Relaxed structures: AlAs0.5Sb0.5/AlAs0.4375Sb0.5625 on AlAs0.5Sb0.5(001)

Each layer is strained to the substrate's lattice, and an alloy is one quasirandom cell.

Bulk AlAs0.4375Sb0.5625, strained in its (001) plane (16 Al, 7 As and 9 Sb atoms), relaxed in r2SCAN+rVV10:
32
Lattice="8.3651 0 0 0 8.3651 0 0 0 11.9324" pbc="T T T"
Al 0.029 4.18 0.545
Al 0.106 0.011 0.635
Al 4.065 0.118 0.739
Al 4.166 4.055 0.651
Sb 6.302 0.039 2.179
As 2.049 0.051 2.168
Sb 6.315 4.14 2.179
Sb 2.06 4.153 2.19
Al 2.084 6.391 3.581
Al 1.984 1.995 3.702
Al 6.272 6.275 3.726
Al 6.404 2.085 3.844
Sb 4.139 2.076 5.244
Sb 0.053 6.286 5.25
Sb 4.12 6.29 5.25
As 0.069 2.072 5.254
Al 0.107 0.111 6.741
Al 0.122 4.065 6.72
Al 4.049 4.178 6.834
Al 4.063 0.005 6.858
Sb 6.306 0.034 8.247
As 2.045 0.032 8.273
As 2.045 4.147 8.273
Sb 6.304 4.146 8.252
Al 1.987 6.274 9.597
Al 2.074 2.088 9.697
Al 6.404 6.288 9.784
Al 6.274 2.072 9.884
As 4.123 2.063 11.144
As 0.048 2.074 11.155
As 0.071 6.297 11.163
Sb 4.141 6.29 11.16

A superlattice of the two layers (48 Al, 23 As and 25 Sb atoms), relaxed in r2SCAN:
96
Lattice="8.3651 0 0 0 8.3651 0 0 0 35.6071" pbc="T T T"
Al 8.3 4.065 0.727
Al 8.356 0.1 0.839
Al 4.274 4.179 0.838
Al 4.188 0.01 0.949
As 6.323 4.147 2.225
As 2.053 0.041 2.261
As 6.309 0.03 2.257
Sb 2.066 4.158 2.293
Al 6.379 6.273 3.568
Al 6.289 2.085 3.663
Al 1.972 6.403 3.692
Al 2.085 1.978 3.787
As 4.227 2.042 5.081
As 8.329 2.058 5.094
Sb 4.215 6.3 5.107
As 8.317 6.314 5.098
Al 8.354 4.181 6.407
Al 8.261 0.011 6.517
Al 4.189 4.046 6.512
Al 4.307 0.115 6.624
As 6.321 0.051 8.045
Sb 2.066 0.037 8.056
Sb 2.053 4.136 8.051
Sb 6.308 4.153 8.061
Al 6.282 6.406 9.466
Al 6.387 1.979 9.588
Al 2.096 6.268 9.593
Al 1.962 2.086 9.714
As 8.311 2.046 11.137
Sb 4.218 2.06 11.12
Sb 4.235 6.313 11.128
Sb 8.324 6.299 11.124
Al 8.234 4.064 12.558
Al 8.356 0.1 12.662
Al 4.336 4.18 12.669
Al 4.187 0.011 12.772
Sb 2.066 4.16 14.035
As 2.054 0.043 14.076
As 6.309 0.031 14.086
As 6.324 4.147 14.137
Al 6.386 6.303 15.435
Al 6.287 2.055 15.53
Al 1.978 6.377 15.474
Al 2.084 2.008 15.57
As 4.188 2.039 16.909
As 8.362 2.055 16.921
Sb 4.188 6.305 16.932
As 8.359 6.319 16.925
Al 8.361 4.181 18.224
Al 4.192 4.049 18.33
Al 0.053 0.012 18.353
Al 4.109 0.116 18.458
As 2.047 0.051 19.839
Sb 2.058 4.154 19.844
Sb 6.3 0.039 19.943
Sb 6.313 4.139 19.896
Al 2.083 6.389 21.262
Al 1.985 1.999 21.383
Al 6.269 6.262 21.455
Al 6.406 2.098 21.574
As 0.083 2.076 22.96
Sb 4.13 2.082 22.95
Sb 0.064 6.282 22.953
Sb 4.106 6.287 22.956
Al 0.11 0.109 24.447
Al 0.124 4.067 24.432
Al 4.042 4.178 24.544
Al 4.059 0.007 24.563
As 2.044 0.033 25.983
Sb 6.304 0.034 25.959
As 2.043 4.148 25.984
Sb 6.302 4.149 25.963
Al 1.988 6.273 27.307
Al 2.073 2.09 27.405
Al 6.404 6.289 27.503
Al 6.273 2.075 27.6
As 0.056 2.078 28.871
As 4.113 2.068 28.86
As 0.08 6.293 28.877
Sb 4.132 6.286 28.877
Al 0.038 4.18 30.206
Al 0.122 0.012 30.278
Al 4.151 4.054 30.309
Al 4.044 0.118 30.381
Sb 6.299 0.04 31.767
Sb 6.311 4.139 31.817
As 2.047 0.051 31.854
Sb 2.057 4.154 31.882
Al 6.27 6.3 33.325
Al 2.085 6.394 33.288
Al 1.973 1.993 33.409
Al 6.398 2.057 33.447
As 0.004 2.041 34.917
Sb 4.183 2.053 34.901
Sb 0 6.305 34.904
Sb 4.175 6.318 34.908
